Relaxed structures from a DFT study of the reaction CNH* → NH* + C* on Rh(111) precovered with 4.0 C per nm²

They can include metastable forms and reference structures, such as a clean host or a free molecule. Learned potentials proposed many of the starting structures, and made any amorphous part.

A slab (C4Rh64), relaxed in rev-vdW-DF2 with the first 32 atoms held:
68
Lattice="10.7803 0 0 -5.3901 9.336 0 0 0 22.5" pbc="T T F"
Rh 0 1.556 6
Rh 2.695 1.556 6
Rh 5.39 1.556 6
Rh 8.085 1.556 6
Rh -1.347 3.89 6
Rh 1.347 3.89 6
Rh 4.043 3.89 6
Rh 6.738 3.89 6
Rh -2.695 6.224 6
Rh 0 6.224 6
Rh 2.695 6.224 6
Rh 5.39 6.224 6
Rh -4.043 8.558 6
Rh -1.348 8.558 6
Rh 1.348 8.558 6
Rh 4.043 8.558 6
Rh 1.347 0.778 8.2
Rh 4.043 0.778 8.2
Rh 6.738 0.778 8.2
Rh 9.433 0.778 8.2
Rh 0 3.112 8.2
Rh 2.695 3.112 8.2
Rh 5.39 3.112 8.2
Rh 8.085 3.112 8.2
Rh -1.347 5.446 8.2
Rh 1.347 5.446 8.2
Rh 4.043 5.446 8.2
Rh 6.738 5.446 8.2
Rh -2.695 7.78 8.2
Rh 0 7.78 8.2
Rh 2.695 7.78 8.2
Rh 5.39 7.78 8.2
Rh 8.08 4.666 10.35
Rh 2.711 0.004 10.355
Rh 5.39 0.004 10.401
Rh 10.771 0.004 10.352
Rh 1.354 2.341 10.36
Rh 4.051 2.332 10.364
Rh 6.736 2.336 10.385
Rh 9.418 2.343 10.36
Rh 0.002 4.673 10.372
Rh 2.687 4.664 10.38
Rh 5.394 4.657 10.374
Rh -1.341 7.003 10.365
Rh 1.338 7.015 10.363
Rh 4.029 7.001 10.36
Rh 6.73 6.992 10.36
Rh 2.682 9.332 10.374
Rh -0.013 1.535 12.543
Rh 1.311 3.858 12.532
Rh 5.346 6.259 12.54
Rh -1.445 8.537 12.518
Rh 4.119 8.549 12.521
Rh -4.065 8.565 12.542
Rh 2.599 1.511 12.605
Rh 8.154 1.527 12.645
Rh -1.293 3.828 12.596
Rh 6.701 3.905 12.597
Rh 4.028 3.954 12.617
Rh -0.063 6.194 12.603
Rh 2.748 6.201 12.603
Rh -2.727 6.313 12.608
Rh 5.35 1.559 12.782
Rh 1.334 8.548 12.768
C -2.681 4.686 13.567
C 3.852 2.41 13.669
C 1.331 6.835 13.657
C 6.837 0.853 13.755
